Relaxed structures from a DFT study of these cases:
- a 2-atom W cluster on bare TiC(100)
- a single W adatom on bare TiC(100)
- a 3-atom W cluster on bare TiC(100)
- a 4-atom W cluster on bare TiC(100)
- a 5-atom W cluster on bare TiC(100)
- a 6-atom W cluster on bare TiC(100)

They can include metastable forms and reference structures, such as a clean host or a free molecule. Learned potentials proposed many of the starting structures, and made any amorphous part.

A slab (C52Ti52W6, net moment 3.6 μB), relaxed in r2SCAN+rVV10 with the first 52 atoms held:
110
Lattice="11.0156 0 0 0 11.0156 0 0 0 25" pbc="T T F"
C 0 0 2
Ti 2.118 0.424 2
C 4.237 0.847 2
Ti 6.355 1.271 2
C 8.474 1.695 2
Ti 10.592 2.118 2
C 1.695 2.542 2
Ti 3.813 2.966 2
C 5.932 3.389 2
Ti 8.05 3.813 2
C 10.168 4.237 2
Ti 1.271 4.66 2
C 3.389 5.084 2
Ti 5.508 5.508 2
C 7.626 5.932 2
Ti 9.745 6.355 2
C 0.847 6.779 2
Ti 2.966 7.202 2
C 5.084 7.626 2
Ti 7.202 8.05 2
C 9.321 8.474 2
Ti 0.424 8.897 2
C 2.542 9.321 2
Ti 4.66 9.745 2
C 6.779 10.168 2
Ti 8.897 10.592 2
Ti 0 0 4.16
C 2.118 0.424 4.16
Ti 4.237 0.847 4.16
C 6.355 1.271 4.16
Ti 8.474 1.695 4.16
C 10.592 2.118 4.16
Ti 1.695 2.542 4.16
C 3.813 2.966 4.16
Ti 5.932 3.389 4.16
C 8.05 3.813 4.16
Ti 10.168 4.237 4.16
C 1.271 4.66 4.16
Ti 3.389 5.084 4.16
C 5.508 5.508 4.16
Ti 7.626 5.932 4.16
C 9.745 6.355 4.16
Ti 0.847 6.779 4.16
C 2.966 7.202 4.16
Ti 5.084 7.626 4.16
C 7.202 8.05 4.16
Ti 9.321 8.474 4.16
C 0.424 8.897 4.16
Ti 2.542 9.321 4.16
C 4.66 9.745 4.16
Ti 6.779 10.168 4.16
C 8.897 10.592 4.16
Ti 2.121 0.424 6.286
C 4.233 0.84 6.345
Ti 6.35 1.257 6.281
C 8.463 1.673 6.32
Ti 10.586 2.103 6.3
C 1.703 2.532 6.276
Ti 3.808 2.957 6.298
C 5.931 3.389 6.335
Ti 8.055 3.821 6.298
C 10.16 4.247 6.276
Ti 1.277 4.676 6.3
C 3.4 5.106 6.32
Ti 5.513 5.522 6.281
C 7.63 5.939 6.345
Ti 9.742 6.355 6.286
C 0.843 6.79 6.347
Ti 2.974 7.213 6.279
C 5.084 7.631 6.319
Ti 7.206 8.047 6.293
C 9.321 8.46 6.347
Ti 0.424 8.897 6.303
C 2.542 9.335 6.347
Ti 4.657 9.748 6.293
C 6.779 10.163 6.319
Ti 8.889 10.581 6.279
C 0.004 11.004 6.347
Ti 1.69 2.542 8.316
Ti 10.173 4.237 8.316
Ti 4.288 0.801 8.444
Ti 8.423 1.61 8.391
Ti 5.931 3.389 8.367
Ti 3.44 5.169 8.391
Ti 7.575 5.978 8.444
Ti 0.89 6.844 8.427
Ti 5.092 7.652 8.389
Ti 9.302 8.496 8.423
Ti 2.561 9.299 8.424
Ti 6.771 10.142 8.389
Ti 10.972 10.95 8.427
C 6.349 1.238 8.505
C 10.555 2.102 8.465
C 3.846 2.981 8.518
C 8.016 3.798 8.518
C 1.308 4.677 8.465
C 5.514 5.541 8.506
C 2.97 7.238 8.51
C 7.195 8.05 8.509
C 0.424 8.897 8.507
C 4.668 9.745 8.509
C 8.893 10.556 8.51
C 2.096 0.43 8.784
C 9.767 6.349 8.783
W 10.575 2.512 10.414
W 1.288 4.267 10.415
W 3.569 3.035 10.465
W 8.294 3.744 10.465
W 1.951 1.306 10.625
W 9.912 5.472 10.624

A slab (C52Ti52W6), relaxed in r2SCAN+rVV10 with the first 52 atoms held:
110
Lattice="11.0156 0 0 0 11.0156 0 0 0 25" pbc="T T F"
C 0 0 2
Ti 2.118 0.424 2
C 4.237 0.847 2
Ti 6.355 1.271 2
C 8.474 1.695 2
Ti 10.592 2.118 2
C 1.695 2.542 2
Ti 3.813 2.966 2
C 5.932 3.389 2
Ti 8.05 3.813 2
C 10.168 4.237 2
Ti 1.271 4.66 2
C 3.389 5.084 2
Ti 5.508 5.508 2
C 7.626 5.932 2
Ti 9.745 6.355 2
C 0.847 6.779 2
Ti 2.966 7.202 2
C 5.084 7.626 2
Ti 7.202 8.05 2
C 9.321 8.474 2
Ti 0.424 8.897 2
C 2.542 9.321 2
Ti 4.66 9.745 2
C 6.779 10.168 2
Ti 8.897 10.592 2
Ti 0 0 4.16
C 2.118 0.424 4.16
Ti 4.237 0.847 4.16
C 6.355 1.271 4.16
Ti 8.474 1.695 4.16
C 10.592 2.118 4.16
Ti 1.695 2.542 4.16
C 3.813 2.966 4.16
Ti 5.932 3.389 4.16
C 8.05 3.813 4.16
Ti 10.168 4.237 4.16
C 1.271 4.66 4.16
Ti 3.389 5.084 4.16
C 5.508 5.508 4.16
Ti 7.626 5.932 4.16
C 9.745 6.355 4.16
Ti 0.847 6.779 4.16
C 2.966 7.202 4.16
Ti 5.084 7.626 4.16
C 7.202 8.05 4.16
Ti 9.321 8.474 4.16
C 0.424 8.897 4.16
Ti 2.542 9.321 4.16
C 4.66 9.745 4.16
Ti 6.779 10.168 4.16
C 8.897 10.592 4.16
Ti 3.82 2.976 6.232
C 3.408 5.077 6.244
Ti 5.494 5.5 6.234
Ti 2.134 0.429 6.301
Ti 6.358 1.262 6.283
C 8.485 1.683 6.314
Ti 10.589 2.109 6.276
C 5.92 3.395 6.349
Ti 8.059 3.813 6.291
C 10.157 4.23 6.335
Ti 1.244 4.656 6.289
Ti 9.744 6.357 6.299
C 0.831 6.787 6.306
Ti 2.96 7.232 6.289
Ti 7.198 8.038 6.303
Ti 0.422 8.897 6.291
C 2.546 9.336 6.338
Ti 4.669 9.753 6.282
C 6.779 10.169 6.319
Ti 8.898 10.586 6.283
C 0.003 11.009 6.33
C 4.243 0.867 6.351
C 1.708 2.538 6.351
C 7.607 5.921 6.364
C 5.093 7.626 6.35
C 9.322 8.466 6.354
Ti 3.284 5.162 8.264
Ti 11.008 0.022 8.389
Ti 4.284 0.835 8.445
Ti 8.492 1.65 8.378
Ti 1.669 2.472 8.42
Ti 6.052 3.298 8.411
Ti 10.125 4.135 8.426
Ti 0.832 6.783 8.412
Ti 5.138 7.7 8.426
Ti 9.249 8.517 8.431
Ti 2.609 9.407 8.422
Ti 6.794 10.181 8.386
C 2.138 0.444 8.508
C 6.382 1.26 8.492
C 10.614 2.088 8.51
C 8.055 3.776 8.497
C 1.246 4.615 8.484
Ti 7.603 5.903 8.452
C 3 7.25 8.486
C 7.186 8.055 8.509
C 4.69 9.767 8.527
C 8.89 10.589 8.506
C 9.678 6.333 8.641
C 0.416 8.946 8.633
C 3.93 3.004 9.036
C 5.514 5.394 9.026
W 4.228 4.512 10.293
W 1.36 4.921 10.475
W 2.752 7.034 10.474
W 10.264 6.34 10.578
W 0.629 8.425 10.568
W 1.019 6.66 12.313

A slab (C52Ti52W6, net moment 1.1 μB), relaxed in r2SCAN+rVV10 with the first 52 atoms held:
110
Lattice="11.0156 0 0 0 11.0156 0 0 0 25" pbc="T T F"
C 0 0 2
Ti 2.118 0.424 2
C 4.237 0.847 2
Ti 6.355 1.271 2
C 8.474 1.695 2
Ti 10.592 2.118 2
C 1.695 2.542 2
Ti 3.813 2.966 2
C 5.932 3.389 2
Ti 8.05 3.813 2
C 10.168 4.237 2
Ti 1.271 4.66 2
C 3.389 5.084 2
Ti 5.508 5.508 2
C 7.626 5.932 2
Ti 9.745 6.355 2
C 0.847 6.779 2
Ti 2.966 7.202 2
C 5.084 7.626 2
Ti 7.202 8.05 2
C 9.321 8.474 2
Ti 0.424 8.897 2
C 2.542 9.321 2
Ti 4.66 9.745 2
C 6.779 10.168 2
Ti 8.897 10.592 2
Ti 0 0 4.16
C 2.118 0.424 4.16
Ti 4.237 0.847 4.16
C 6.355 1.271 4.16
Ti 8.474 1.695 4.16
C 10.592 2.118 4.16
Ti 1.695 2.542 4.16
C 3.813 2.966 4.16
Ti 5.932 3.389 4.16
C 8.05 3.813 4.16
Ti 10.168 4.237 4.16
C 1.271 4.66 4.16
Ti 3.389 5.084 4.16
C 5.508 5.508 4.16
Ti 7.626 5.932 4.16
C 9.745 6.355 4.16
Ti 0.847 6.779 4.16
C 2.966 7.202 4.16
Ti 5.084 7.626 4.16
C 7.202 8.05 4.16
Ti 9.321 8.474 4.16
C 0.424 8.897 4.16
Ti 2.542 9.321 4.16
C 4.66 9.745 4.16
Ti 6.779 10.168 4.16
C 8.897 10.592 4.16
C 0.001 0 6.348
Ti 2.122 0.428 6.281
C 4.236 0.851 6.313
Ti 6.353 1.271 6.284
C 8.475 1.688 6.33
Ti 10.594 2.122 6.3
C 1.696 2.552 6.343
Ti 3.809 2.967 6.292
C 5.933 3.382 6.316
Ti 8.045 3.804 6.28
C 10.176 4.227 6.342
Ti 1.267 4.665 6.285
C 3.386 5.08 6.336
Ti 5.511 5.503 6.28
C 7.614 5.922 6.327
Ti 9.744 6.349 6.312
C 0.858 6.779 6.295
Ti 2.97 7.199 6.277
C 5.09 7.627 6.322
Ti 7.199 8.052 6.289
C 9.319 8.48 6.311
Ti 0.421 8.91 6.285
C 2.546 9.33 6.322
Ti 4.665 9.75 6.28
C 6.783 10.167 6.343
Ti 8.899 10.586 6.297
Ti 0.06 0.071 8.435
Ti 4.238 0.861 8.383
Ti 8.454 1.716 8.393
Ti 1.729 2.505 8.416
Ti 5.919 3.36 8.386
Ti 10.122 4.169 8.447
Ti 3.46 5.078 8.406
Ti 7.563 5.836 8.407
C 9.694 6.322 8.44
Ti 0.937 6.819 8.363
Ti 5.048 7.62 8.381
Ti 9.323 8.447 8.408
Ti 2.612 9.355 8.373
Ti 6.703 10.217 8.422
C 2.132 0.452 8.511
C 6.338 1.274 8.502
C 10.595 2.113 8.508
C 3.82 2.963 8.499
C 8.038 3.78 8.503
C 5.484 5.484 8.499
C 3.006 7.216 8.498
C 4.652 9.763 8.492
C 7.149 8.038 8.599
C 0.495 8.906 8.579
C 8.888 10.626 8.655
C 1.278 4.652 8.752
W 9.768 6.535 10.425
W 0.98 5.415 10.499
W 7.601 8.013 10.548
W 0.111 8.677 10.542
W 9.043 10.05 10.588
W 9.364 8.246 12.32

A slab (C52Ti52W6, net moment 2 μB), relaxed in RPBE with the first 52 atoms held:
110
Lattice="11.0156 0 0 0 11.0156 0 0 0 25" pbc="T T F"
C 0 0 2
Ti 2.118 0.424 2
C 4.237 0.847 2
Ti 6.355 1.271 2
C 8.474 1.695 2
Ti 10.592 2.118 2
C 1.695 2.542 2
Ti 3.813 2.966 2
C 5.932 3.389 2
Ti 8.05 3.813 2
C 10.168 4.237 2
Ti 1.271 4.66 2
C 3.389 5.084 2
Ti 5.508 5.508 2
C 7.626 5.932 2
Ti 9.745 6.355 2
C 0.847 6.779 2
Ti 2.966 7.202 2
C 5.084 7.626 2
Ti 7.202 8.05 2
C 9.321 8.474 2
Ti 0.424 8.897 2
C 2.542 9.321 2
Ti 4.66 9.745 2
C 6.779 10.168 2
Ti 8.897 10.592 2
Ti 0 0 4.16
C 2.118 0.424 4.16
Ti 4.237 0.847 4.16
C 6.355 1.271 4.16
Ti 8.474 1.695 4.16
C 10.592 2.118 4.16
Ti 1.695 2.542 4.16
C 3.813 2.966 4.16
Ti 5.932 3.389 4.16
C 8.05 3.813 4.16
Ti 10.168 4.237 4.16
C 1.271 4.66 4.16
Ti 3.389 5.084 4.16
C 5.508 5.508 4.16
Ti 7.626 5.932 4.16
C 9.745 6.355 4.16
Ti 0.847 6.779 4.16
C 2.966 7.202 4.16
Ti 5.084 7.626 4.16
C 7.202 8.05 4.16
Ti 9.321 8.474 4.16
C 0.424 8.897 4.16
Ti 2.542 9.321 4.16
C 4.66 9.745 4.16
Ti 6.779 10.168 4.16
C 8.897 10.592 4.16
Ti 2.12 0.423 6.306
Ti 6.351 1.258 6.306
C 8.463 1.674 6.347
Ti 10.587 2.104 6.333
C 1.702 2.531 6.31
Ti 3.807 2.958 6.327
Ti 8.056 3.821 6.327
C 10.161 4.247 6.31
Ti 1.276 4.675 6.333
C 3.399 5.105 6.347
Ti 5.512 5.521 6.306
Ti 9.743 6.356 6.306
Ti 2.973 7.211 6.306
C 5.085 7.631 6.345
Ti 7.207 8.047 6.319
Ti 0.424 8.897 6.331
Ti 4.656 9.748 6.319
C 6.778 10.164 6.345
Ti 8.89 10.583 6.306
C 4.232 0.84 6.372
C 5.931 3.389 6.359
C 7.631 5.939 6.372
C 0.843 6.789 6.376
C 9.321 8.46 6.372
C 2.542 9.334 6.372
C 0.004 11.005 6.376
Ti 8.421 1.611 8.447
Ti 1.691 2.538 8.381
Ti 5.932 3.389 8.413
Ti 10.172 4.241 8.381
Ti 3.442 5.167 8.447
Ti 5.093 7.652 8.438
Ti 6.77 10.142 8.439
Ti 4.284 0.804 8.498
C 10.554 2.104 8.533
C 1.309 4.675 8.533
Ti 7.579 5.975 8.498
Ti 0.893 6.846 8.486
Ti 9.302 8.495 8.474
Ti 2.561 9.3 8.474
Ti 10.97 10.948 8.486
C 6.346 1.237 8.575
C 3.848 2.979 8.586
C 8.015 3.799 8.586
C 5.516 5.542 8.574
C 2.972 7.24 8.579
C 7.194 8.05 8.576
C 0.424 8.897 8.571
C 4.668 9.745 8.576
C 8.891 10.554 8.579
C 2.095 0.422 8.886
C 9.768 6.357 8.886
W 10.575 2.507 10.501
W 1.288 4.271 10.5
W 3.607 3.022 10.556
W 8.255 3.757 10.557
W 1.964 1.288 10.737
W 9.899 5.489 10.738

A slab (C52Ti52W6, net moment 0.6 μB), relaxed in PBEsol with the first 52 atoms held:
110
Lattice="11.0156 0 0 0 11.0156 0 0 0 25" pbc="T T F"
C 0 0 2
Ti 2.118 0.424 2
C 4.237 0.847 2
Ti 6.355 1.271 2
C 8.474 1.695 2
Ti 10.592 2.118 2
C 1.695 2.542 2
Ti 3.813 2.966 2
C 5.932 3.389 2
Ti 8.05 3.813 2
C 10.168 4.237 2
Ti 1.271 4.66 2
C 3.389 5.084 2
Ti 5.508 5.508 2
C 7.626 5.932 2
Ti 9.745 6.355 2
C 0.847 6.779 2
Ti 2.966 7.202 2
C 5.084 7.626 2
Ti 7.202 8.05 2
C 9.321 8.474 2
Ti 0.424 8.897 2
C 2.542 9.321 2
Ti 4.66 9.745 2
C 6.779 10.168 2
Ti 8.897 10.592 2
Ti 0 0 4.16
C 2.118 0.424 4.16
Ti 4.237 0.847 4.16
C 6.355 1.271 4.16
Ti 8.474 1.695 4.16
C 10.592 2.118 4.16
Ti 1.695 2.542 4.16
C 3.813 2.966 4.16
Ti 5.932 3.389 4.16
C 8.05 3.813 4.16
Ti 10.168 4.237 4.16
C 1.271 4.66 4.16
Ti 3.389 5.084 4.16
C 5.508 5.508 4.16
Ti 7.626 5.932 4.16
C 9.745 6.355 4.16
Ti 0.847 6.779 4.16
C 2.966 7.202 4.16
Ti 5.084 7.626 4.16
C 7.202 8.05 4.16
Ti 9.321 8.474 4.16
C 0.424 8.897 4.16
Ti 2.542 9.321 4.16
C 4.66 9.745 4.16
Ti 6.779 10.168 4.16
C 8.897 10.592 4.16
C 1.701 2.532 6.248
C 10.162 4.247 6.248
Ti 2.12 0.422 6.277
C 4.233 0.839 6.319
Ti 6.35 1.257 6.264
C 8.462 1.672 6.295
Ti 10.585 2.101 6.276
Ti 3.809 2.959 6.277
C 5.932 3.389 6.308
Ti 8.054 3.82 6.277
Ti 1.278 4.678 6.276
C 3.401 5.106 6.295
Ti 5.513 5.521 6.264
C 7.63 5.939 6.319
Ti 9.743 6.356 6.277
C 0.845 6.791 6.32
Ti 2.975 7.211 6.262
C 5.086 7.631 6.295
Ti 7.206 8.046 6.274
C 9.321 8.461 6.318
Ti 0.424 8.897 6.282
C 2.542 9.334 6.318
Ti 4.656 9.748 6.274
C 6.777 10.164 6.295
Ti 8.888 10.583 6.262
C 0.002 11.004 6.32
Ti 1.682 2.543 8.277
Ti 5.931 3.389 8.331
Ti 10.181 4.236 8.277
Ti 5.094 7.652 8.348
Ti 6.768 10.143 8.348
Ti 4.279 0.809 8.404
Ti 8.423 1.612 8.358
C 10.554 2.101 8.417
C 1.309 4.678 8.417
Ti 3.44 5.167 8.358
Ti 7.583 5.97 8.404
Ti 0.895 6.846 8.39
Ti 9.302 8.495 8.379
Ti 2.561 9.299 8.379
Ti 10.968 10.948 8.39
C 6.347 1.238 8.472
C 3.842 2.981 8.465
C 8.021 3.797 8.465
C 5.516 5.541 8.471
C 2.973 7.239 8.471
C 7.195 8.05 8.472
C 0.424 8.897 8.469
C 4.668 9.745 8.472
C 8.89 10.555 8.471
C 2.092 0.425 8.724
C 9.771 6.353 8.724
W 10.585 2.516 10.352
W 3.579 3.01 10.399
W 8.284 3.768 10.399
W 1.278 4.263 10.352
W 1.944 1.298 10.555
W 9.919 5.48 10.555

A slab (C52Ti52W6), relaxed in RPBE with the first 52 atoms held:
110
Lattice="11.0156 0 0 0 11.0156 0 0 0 25" pbc="T T F"
C 0 0 2
Ti 2.118 0.424 2
C 4.237 0.847 2
Ti 6.355 1.271 2
C 8.474 1.695 2
Ti 10.592 2.118 2
C 1.695 2.542 2
Ti 3.813 2.966 2
C 5.932 3.389 2
Ti 8.05 3.813 2
C 10.168 4.237 2
Ti 1.271 4.66 2
C 3.389 5.084 2
Ti 5.508 5.508 2
C 7.626 5.932 2
Ti 9.745 6.355 2
C 0.847 6.779 2
Ti 2.966 7.202 2
C 5.084 7.626 2
Ti 7.202 8.05 2
C 9.321 8.474 2
Ti 0.424 8.897 2
C 2.542 9.321 2
Ti 4.66 9.745 2
C 6.779 10.168 2
Ti 8.897 10.592 2
Ti 0 0 4.16
C 2.118 0.424 4.16
Ti 4.237 0.847 4.16
C 6.355 1.271 4.16
Ti 8.474 1.695 4.16
C 10.592 2.118 4.16
Ti 1.695 2.542 4.16
C 3.813 2.966 4.16
Ti 5.932 3.389 4.16
C 8.05 3.813 4.16
Ti 10.168 4.237 4.16
C 1.271 4.66 4.16
Ti 3.389 5.084 4.16
C 5.508 5.508 4.16
Ti 7.626 5.932 4.16
C 9.745 6.355 4.16
Ti 0.847 6.779 4.16
C 2.966 7.202 4.16
Ti 5.084 7.626 4.16
C 7.202 8.05 4.16
Ti 9.321 8.474 4.16
C 0.424 8.897 4.16
Ti 2.542 9.321 4.16
C 4.66 9.745 4.16
Ti 6.779 10.168 4.16
C 8.897 10.592 4.16
Ti 2.122 0.427 6.31
C 4.236 0.85 6.338
Ti 6.355 1.27 6.312
Ti 10.595 2.122 6.333
Ti 3.809 2.968 6.319
C 5.934 3.383 6.341
Ti 8.047 3.805 6.307
Ti 1.269 4.665 6.3
Ti 5.509 5.503 6.306
C 0.855 6.78 6.318
Ti 2.964 7.198 6.311
C 5.09 7.628 6.346
Ti 7.201 8.053 6.318
C 9.317 8.48 6.348
Ti 0.418 8.91 6.316
C 2.545 9.33 6.349
Ti 4.665 9.749 6.306
Ti 8.901 10.585 6.326
C 0 -0.001 6.38
C 8.476 1.689 6.359
C 1.696 2.554 6.372
C 10.179 4.229 6.375
C 3.384 5.079 6.364
C 7.614 5.923 6.356
Ti 9.744 6.351 6.35
C 6.784 10.167 6.373
Ti 4.24 0.861 8.431
Ti 8.458 1.718 8.448
Ti 5.92 3.361 8.434
Ti 0.916 6.817 8.418
Ti 5.045 7.618 8.428
Ti 2.612 9.353 8.425
Ti 0.062 0.067 8.497
Ti 1.731 2.508 8.473
Ti 10.13 4.177 8.507
Ti 3.455 5.077 8.465
Ti 7.559 5.841 8.458
C 9.692 6.316 8.503
Ti 9.319 8.444 8.493
Ti 6.709 10.217 8.479
C 2.135 0.454 8.58
C 6.339 1.277 8.567
C 10.599 2.115 8.574
C 3.824 2.961 8.562
C 8.042 3.781 8.573
C 5.482 5.482 8.562
C 3.01 7.213 8.562
C 4.653 9.765 8.56
C 7.142 8.039 8.676
C 0.496 8.901 8.66
C 8.89 10.632 8.745
C 1.288 4.648 8.897
W 9.74 6.502 10.52
W 1.042 5.541 10.609
W 7.57 8.027 10.645
W 0.143 8.634 10.645
W 9.055 10.062 10.695
W 9.357 8.236 12.44

A slab (C52Ti52W6), relaxed in PBEsol with the first 52 atoms held:
110
Lattice="11.0156 0 0 0 11.0156 0 0 0 25" pbc="T T F"
C 0 0 2
Ti 2.118 0.424 2
C 4.237 0.847 2
Ti 6.355 1.271 2
C 8.474 1.695 2
Ti 10.592 2.118 2
C 1.695 2.542 2
Ti 3.813 2.966 2
C 5.932 3.389 2
Ti 8.05 3.813 2
C 10.168 4.237 2
Ti 1.271 4.66 2
C 3.389 5.084 2
Ti 5.508 5.508 2
C 7.626 5.932 2
Ti 9.745 6.355 2
C 0.847 6.779 2
Ti 2.966 7.202 2
C 5.084 7.626 2
Ti 7.202 8.05 2
C 9.321 8.474 2
Ti 0.424 8.897 2
C 2.542 9.321 2
Ti 4.66 9.745 2
C 6.779 10.168 2
Ti 8.897 10.592 2
Ti 0 0 4.16
C 2.118 0.424 4.16
Ti 4.237 0.847 4.16
C 6.355 1.271 4.16
Ti 8.474 1.695 4.16
C 10.592 2.118 4.16
Ti 1.695 2.542 4.16
C 3.813 2.966 4.16
Ti 5.932 3.389 4.16
C 8.05 3.813 4.16
Ti 10.168 4.237 4.16
C 1.271 4.66 4.16
Ti 3.389 5.084 4.16
C 5.508 5.508 4.16
Ti 7.626 5.932 4.16
C 9.745 6.355 4.16
Ti 0.847 6.779 4.16
C 2.966 7.202 4.16
Ti 5.084 7.626 4.16
C 7.202 8.05 4.16
Ti 9.321 8.474 4.16
C 0.424 8.897 4.16
Ti 2.542 9.321 4.16
C 4.66 9.745 4.16
Ti 6.779 10.168 4.16
C 8.897 10.592 4.16
C 0.001 0.002 6.321
Ti 2.123 0.428 6.264
C 4.237 0.851 6.289
Ti 6.354 1.27 6.267
C 8.475 1.689 6.305
Ti 10.595 2.122 6.281
C 1.696 2.551 6.317
Ti 3.81 2.967 6.273
C 5.932 3.382 6.29
Ti 8.046 3.803 6.262
C 10.176 4.226 6.316
Ti 1.269 4.665 6.276
C 3.387 5.08 6.311
Ti 5.508 5.502 6.262
C 7.613 5.921 6.3
Ti 9.742 6.35 6.285
C 0.857 6.783 6.253
Ti 2.968 7.2 6.264
C 5.089 7.628 6.295
Ti 7.198 8.053 6.272
C 9.318 8.48 6.282
Ti 0.421 8.913 6.266
C 2.548 9.331 6.296
Ti 4.665 9.749 6.262
C 6.783 10.167 6.318
Ti 8.9 10.585 6.282
Ti 4.24 0.86 8.342
Ti 5.92 3.362 8.344
Ti 0.915 6.825 8.305
Ti 5.047 7.618 8.344
Ti 2.611 9.353 8.336
Ti 0.063 0.068 8.397
Ti 8.458 1.716 8.356
Ti 1.728 2.509 8.376
Ti 10.129 4.178 8.408
Ti 3.452 5.079 8.372
Ti 7.561 5.839 8.363
C 9.691 6.314 8.385
Ti 9.325 8.438 8.377
Ti 6.71 10.215 8.386
C 2.136 0.454 8.472
C 6.34 1.276 8.465
C 10.597 2.115 8.472
C 3.823 2.962 8.463
C 8.039 3.78 8.465
C 5.484 5.484 8.46
C 3.008 7.214 8.469
C 7.147 8.036 8.543
C 0.496 8.91 8.522
C 4.655 9.764 8.458
C 8.892 10.627 8.602
C 1.278 4.658 8.693
W 1.028 5.523 10.411
W 9.756 6.512 10.364
W 7.606 8.022 10.479
W 0.134 8.642 10.475
W 9.064 10.053 10.521
W 9.374 8.243 12.244
